Relaxed structures from a DFT study of the gas-phase ligand exchange SiBr4 + AlH3 → SiHBr3 + AlH2Br

They can include metastable forms and fragments. Learned potentials proposed many of the starting structures.

A free molecule (3 Br, 1 H and 1 Si atoms, singlet), relaxed in ωB97X-D3(BJ):
5
pbc="F F F"
Br 1.791 0.765 -0.901
Si 0.022 0.005 0.14
H 0.249 0.058 1.591
Br -0.35 -2.066 -0.462
Br -1.713 1.238 -0.369

The products' complex (1 Al, 4 Br, 3 H and 1 Si atoms, singlet), relaxed in ωB97X-D3(BJ):
9
pbc="F F F"
Br 1.797 -2.518 0.068
Si 0.88 -0.815 1.052
Br 1.297 1.021 -0.172
Br -1.24 -1.018 -1.952
Br 1.804 -0.474 2.998
Al -1.168 1.127 -1.167
H -0.893 2.271 -2.215
H -1.905 1.34 0.214
H -0.573 -0.935 1.175

An intermediate (1 Al, 4 Br, 3 H and 1 Si atoms, singlet), relaxed in ωB97X-D3(BJ):
9
pbc="F F F"
Br 0.499 2.516 -0.59
Si -0.709 0.669 -0.629
Br -2.752 1.61 -0.747
Br -0.842 -0.627 -2.41
Br -1.206 -0.323 1.452
Al 1.086 -1.009 0.936
H 0.767 -0.082 -0.419
H 1.081 -2.528 0.533
H 2.076 -0.226 1.874
